Relaxed crystal structures

La2ON (I41/amd), relaxed in r2SCAN+rVV10:
{"group": "I4_1/amd", "origin": 1, "cell": {"a": 5.207, "c": 10.395}, "sites": [["N", "4a", 0, 0, 0], ["O", "4b", 0, 0, 0.5], ["La", "8e", 0, 0, 0.2469]]}

BaLa2O2N (P-3m1), relaxed in r2SCAN+rVV10:
{"group": "P-3m1", "cell": {"a": 3.726, "c": 9.245}, "sites": [["Ba", "1a", 0, 0, 0], ["O", "2d", "1/3", "2/3", 0.189], ["La", "2d", "1/3", "2/3", 0.6603], ["N", "1b", 0, 0, 0.5]]}

Ba2La4O3N3 (P-3m1), relaxed in r2SCAN+rVV10:
{"group": "P-3m1", "cell": {"a": 3.748, "c": 18.612}, "sites": [["O", "1a", 0, 0, 0], ["Ba", "2d", "1/3", "2/3", 0.0868], ["O", "2d", "1/3", "2/3", 0.8187], ["La", "2c", 0, 0, 0.2585], ["N", "2d", "1/3", "2/3", 0.3319], ["La", "2d", "1/3", "2/3", 0.5801], ["N", "1b", 0, 0, 0.5]]}

La5ON4 (I4/m), relaxed in r2SCAN+rVV10:
{"group": "I4/m", "cell": {"a": 8.307, "c": 5.254}, "sites": [["O", "2a", 0, 0, 0], ["N", "8h", 0.2018, 0.4041, 0], ["La", "2b", 0, 0, 0.5], ["La", "8h", 0.3032, 0.1017, 0]]}

La5ON4 (I4/m), relaxed in PBEsol:
{"group": "I4/m", "cell": {"a": 8.255, "c": 5.219}, "sites": [["O", "2a", 0, 0, 0], ["N", "8h", 0.2017, 0.4042, 0], ["La", "2b", 0, 0, 0.5], ["La", "8h", 0.3028, 0.1014, 0]]}

CaLa4O2N3 (R-3m), relaxed in r2SCAN+rVV10:
{"group": "R-3m", "cell": {"a": 3.66, "c": 44.69}, "sites": [["Ca", "3a", 0, 0, 0], ["O", "6c", 0, 0, 0.3041], ["La", "6c", 0, 0, 0.3984], ["N", "6c", 0, 0, 0.0946], ["La", "6c", 0, 0, 0.2003], ["N", "3b", 0, 0, 0.5]]}

SrLa4O2N3 (R-3m), relaxed in r2SCAN+rVV10:
{"group": "R-3m", "cell": {"a": 3.699, "c": 45.289}, "sites": [["Sr", "3a", 0, 0, 0], ["O", "6c", 0, 0, 0.301], ["La", "6c", 0, 0, 0.4005], ["N", "6c", 0, 0, 0.0961], ["La", "6c", 0, 0, 0.1996], ["N", "3b", 0, 0, 0.5]]}

La4YON4 (I4/m), relaxed in r2SCAN+rVV10:
{"group": "I4/m", "cell": {"a": 8.175, "c": 5.202}, "sites": [["O", "2a", 0, 0, 0], ["N", "8h", 0.2161, 0.4071, 0], ["Y", "2b", 0, 0, 0.5], ["La", "8h", 0.3016, 0.1044, 0]]}

La4YON4 (C2/m), relaxed in r2SCAN+rVV10:
{"group": "C2/m", "cell": {"a": 12.149, "b": 3.654, "c": 8.975, "beta": 119.57}, "sites": [["Y", "2a", 0, 0, 0], ["O", "2c", 0, 0, 0.5], ["N", "4i", 0.5954, 0, 0.9058], ["N", "4i", 0.1916, 0, 0.2916], ["La", "4i", 0.5986, 0, 0.3911], ["La", "4i", 0.2044, 0, 0.8061]]}

La4YON4 (C2/m), relaxed in PBEsol:
{"group": "C2/m", "cell": {"a": 12.074, "b": 3.632, "c": 8.917, "beta": 119.55}, "sites": [["Y", "2a", 0, 0, 0], ["O", "2c", 0, 0, 0.5], ["N", "4i", 0.5957, 0, 0.9057], ["N", "4i", 0.1916, 0, 0.2918], ["La", "4i", 0.5987, 0, 0.3915], ["La", "4i", 0.2041, 0, 0.8061]]}

La4O4N (R-3m), relaxed in r2SCAN+rVV10:
{"group": "R-3m", "cell": {"a": 3.808, "c": 36.616}, "sites": [["N", "3a", 0, 0, 0], ["La", "6c", 0, 0, 0.1227], ["La", "6c", 0, 0, 0.2943], ["O", "6c", 0, 0, 0.1909], ["O", "6c", 0, 0, 0.4129]]}

Sr2La5O3N4 (I4/mmm), relaxed in r2SCAN+rVV10:
{"group": "I4/mmm", "cell": {"a": 3.697, "c": 36.568}, "sites": [["La", "2a", 0, 0, 0], ["O", "2b", 0, 0, 0.5], ["N", "4e", 0, 0, 0.0698], ["La", "4e", 0, 0, 0.1439], ["O", "4e", 0, 0, 0.2145], ["Sr", "4e", 0, 0, 0.2848], ["N", "4e", 0, 0, 0.3583], ["La", "4e", 0, 0, 0.4273]]}

La4LuON4 (C2/m), relaxed in r2SCAN+rVV10:
{"group": "C2/m", "cell": {"a": 12.093, "b": 3.628, "c": 8.935, "beta": 119.65}, "sites": [["Lu", "2a", 0, 0, 0], ["O", "2c", 0, 0, 0.5], ["N", "4i", 0.5925, 0, 0.908], ["N", "4i", 0.1883, 0, 0.2848], ["La", "4i", 0.5974, 0, 0.3882], ["La", "4i", 0.2057, 0, 0.8075]]}

La10C2O3N5 (C2/m), relaxed in r2SCAN+rVV10:
{"group": "C2/m", "cell": {"a": 12.388, "b": 3.75, "c": 18.277, "beta": 119.36}, "sites": [["O", "2a", 0, 0, 0], ["N", "4i", 0.8058, 0, 0.0982], ["C", "4i", 0.6025, 0, 0.2017], ["O", "4i", 0.3983, 0, 0.3015], ["N", "4i", 0.206, 0, 0.4039], ["N", "2c", 0, 0, 0.5], ["La", "4i", 0.3977, 0, 0.0499], ["La", "4i", 0.2007, 0, 0.1498], ["La", "4i", -0.0013, 0, 0.249], ["La", "4i", 0.7983, 0, 0.3517], ["La", "4i", 0.6016, 0, 0.4511]]}

La4YON4 (R-3m), relaxed in r2SCAN+rVV10:
{"group": "R-3m", "cell": {"a": 3.653, "c": 45.001}, "sites": [["Y", "3a", 0, 0, 0], ["N", "6c", 0, 0, 0.3027], ["La", "6c", 0, 0, 0.3972], ["N", "6c", 0, 0, 0.1012], ["La", "6c", 0, 0, 0.2017], ["O", "3b", 0, 0, 0.5]]}

La4YON4 (Cm), relaxed in r2SCAN+rVV10:
{"group": "Cm", "cell": {"a": 12.139, "b": 3.652, "c": 8.981, "beta": 119.42}, "sites": [["Y", "2a", 0, 0, 0], ["O", "2a", 0.1928, 0, 0.2847], ["N", "2a", 0.8114, 0, 0.7183], ["N", "2a", 0.0042, 0, 0.4963], ["N", "2a", 0.593, 0, 0.9117], ["N", "2a", 0.4074, 0, 0.1051], ["La", "2a", 0.6009, 0, 0.4014], ["La", "2a", 0.4065, 0, 0.6138], ["La", "2a", 0.2046, 0, 0.8069], ["La", "2a", 0.8022, 0, 0.1982]]}
